Relaxed structures from a DFT study of the reaction Br* + H* → HBr(g) (recombinative desorption) at an atom of a step's edge and the lower terrace's nearest (C-Br and Si-H) on otherwise H-covered 4H-SiC(0001) with bilayer steps

They can include metastable forms and reference structures, such as a clean host or a free molecule. Learned potentials proposed many of the starting structures, and made any amorphous part.

A slab (BrC80H63Si80), relaxed in r2SCAN+rVV10 with the first 96 atoms held:
224
Lattice="12.2996 0 0 0 21.3035 0 0 0 20" pbc="T T F"
H 0 1.775 6
H 3.075 1.775 6
H 6.15 1.775 6
H 9.225 1.775 6
H 1.537 4.438 6
H 4.612 4.438 6
H 7.687 4.438 6
H 10.762 4.438 6
H 0 7.101 6
H 3.075 7.101 6
H 6.15 7.101 6
H 9.225 7.101 6
H 1.537 9.764 6
H 4.612 9.764 6
H 7.687 9.764 6
H 10.762 9.764 6
H 0 12.427 6
H 3.075 12.427 6
H 6.15 12.427 6
H 9.225 12.427 6
H 1.537 15.09 6
H 4.612 15.09 6
H 7.687 15.09 6
H 10.762 15.09 6
H 0 17.753 6
H 3.075 17.753 6
H 6.15 17.753 6
H 9.225 17.753 6
H 1.537 20.416 6
H 4.612 20.416 6
H 7.687 20.416 6
H 10.762 20.416 6
C 0 1.775 7.08
C 3.075 1.775 7.08
C 6.15 1.775 7.08
C 9.225 1.775 7.08
C 1.537 4.438 7.08
C 4.612 4.438 7.08
C 7.687 4.438 7.08
C 10.762 4.438 7.08
C 0 7.101 7.08
C 3.075 7.101 7.08
C 6.15 7.101 7.08
C 9.225 7.101 7.08
C 1.537 9.764 7.08
C 4.612 9.764 7.08
C 7.687 9.764 7.08
C 10.762 9.764 7.08
C 0 12.427 7.08
C 3.075 12.427 7.08
C 6.15 12.427 7.08
C 9.225 12.427 7.08
C 1.537 15.09 7.08
C 4.612 15.09 7.08
C 7.687 15.09 7.08
C 10.762 15.09 7.08
C 0 17.753 7.08
C 3.075 17.753 7.08
C 6.15 17.753 7.08
C 9.225 17.753 7.08
C 1.537 20.416 7.08
C 4.612 20.416 7.08
C 7.687 20.416 7.08
C 10.762 20.416 7.08
Si 0 0 7.707
Si 3.075 0 7.707
Si 6.15 0 7.707
Si 9.225 0 7.707
Si 1.537 2.663 7.707
Si 4.612 2.663 7.707
Si 7.687 2.663 7.707
Si 10.762 2.663 7.707
Si 0 5.326 7.707
Si 3.075 5.326 7.707
Si 6.15 5.326 7.707
Si 9.225 5.326 7.707
Si 1.537 7.989 7.707
Si 4.612 7.989 7.707
Si 7.687 7.989 7.707
Si 10.762 7.989 7.707
Si 0 10.652 7.707
Si 3.075 10.652 7.707
Si 6.15 10.652 7.707
Si 9.225 10.652 7.707
Si 1.537 13.315 7.707
Si 4.612 13.315 7.707
Si 7.687 13.315 7.707
Si 10.762 13.315 7.707
Si 0 15.978 7.707
Si 3.075 15.978 7.707
Si 6.15 15.978 7.707
Si 9.225 15.978 7.707
Si 1.537 18.641 7.707
Si 4.612 18.641 7.707
Si 7.687 18.641 7.707
Si 10.762 18.641 7.707
C 0 0.004 9.545
C 3.075 0.003 9.546
C 6.15 0.003 9.546
C 9.225 0.004 9.545
C 1.538 2.646 9.578
C 4.612 2.645 9.578
C 7.687 2.646 9.578
C 10.762 2.647 9.578
C 0 5.295 9.601
C 3.076 5.294 9.598
C 6.149 5.294 9.598
C 9.225 5.295 9.601
C 1.538 7.967 9.603
C 4.612 7.98 9.622
C 7.687 7.967 9.604
C 10.762 7.967 9.603
C 0.002 10.642 9.612
C 9.223 10.642 9.612
C 3.074 10.653 9.622
C 6.151 10.653 9.622
C 1.526 13.329 9.577
C 4.612 13.323 9.598
C 7.698 13.329 9.577
C 10.762 13.32 9.595
C 3.074 15.995 9.6
C 6.15 15.995 9.6
C 9.227 15.997 9.599
C 12.298 15.997 9.599
C 1.537 18.676 9.649
C 4.612 18.675 9.649
C 7.688 18.676 9.649
C 10.762 18.677 9.649
Si 0 1.753 10.172
Si 3.075 1.752 10.172
Si 6.15 1.752 10.172
Si 9.225 1.753 10.172
Si 1.537 4.396 10.228
Si 4.612 4.395 10.228
Si 7.687 4.396 10.228
Si 10.762 4.397 10.23
Si 0 7.063 10.234
Si 3.073 7.061 10.233
Si 6.152 7.061 10.233
Si 9.225 7.063 10.234
Si 10.762 9.743 10.245
Si 0.001 12.431 10.203
Si 3.057 12.45 10.203
Si 6.168 12.45 10.203
Si 9.223 12.431 10.204
Si 1.534 15.101 10.209
Si 4.612 15.102 10.216
Si 7.69 15.101 10.209
Si 10.762 15.101 10.214
Si -0.001 17.772 10.244
Si 3.074 17.77 10.244
Si 6.15 17.771 10.244
Si 9.225 17.772 10.244
Si 1.539 9.742 10.252
Si 7.686 9.742 10.253
Si 4.612 9.772 10.265
Si 1.537 20.493 10.256
Si 4.612 20.493 10.256
Si 7.687 20.493 10.256
Si 10.762 20.494 10.255
H 0.011 12.467 11.695
H 2.97 12.536 11.675
H 6.255 12.536 11.675
H 9.213 12.467 11.695
H 1.534 15.083 11.699
H 4.613 15.096 11.706
H 7.691 15.083 11.699
H 10.762 15.093 11.704
H 0 17.737 11.736
H 3.074 17.736 11.736
H 6.151 17.736 11.736
H 9.225 17.737 11.736
C -0.001 1.579 12.047
C 3.074 1.579 12.047
C 6.15 1.579 12.047
C 9.226 1.579 12.047
C 1.535 4.28 12.115
C 4.612 4.279 12.115
C 7.69 4.28 12.115
C 10.762 4.286 12.117
C -0.001 6.984 12.121
C 3.07 6.96 12.114
C 6.155 6.96 12.114
C 9.226 6.984 12.121
C 1.543 9.619 12.13
C 7.682 9.619 12.13
C 10.762 9.63 12.121
C 4.612 9.571 12.174
Si 1.537 0.511 12.345
Si 4.612 0.511 12.346
Si 7.688 0.511 12.346
Si 10.762 0.51 12.345
H 10.762 10.643 12.547
H 1.56 10.628 12.565
H 7.666 10.628 12.565
Si 3.074 3.352 12.718
Si 6.151 3.352 12.718
Si 9.227 3.353 12.718
Si 12.298 3.353 12.718
Si 1.531 6.066 12.732
Si 4.612 6.065 12.731
Si 7.694 6.066 12.732
Si 10.762 6.077 12.734
Si 3.05 8.713 12.774
Si 6.175 8.713 12.774
Si 9.227 8.76 12.754
Si 12.297 8.76 12.754
Br 4.612 11.204 13.343
H 1.537 21.194 13.696
H 4.612 21.194 13.697
H 7.688 21.194 13.697
H 10.763 21.192 13.696
H 0 3.343 14.209
H 3.074 3.344 14.208
H 6.151 3.345 14.208
H 9.225 3.343 14.209
H 1.535 6.078 14.223
H 4.613 6.085 14.222
H 7.689 6.079 14.223
H 10.762 6.085 14.226
H 9.232 8.761 14.244
H 12.293 8.761 14.244
H 3.06 8.689 14.259
H 6.165 8.689 14.259
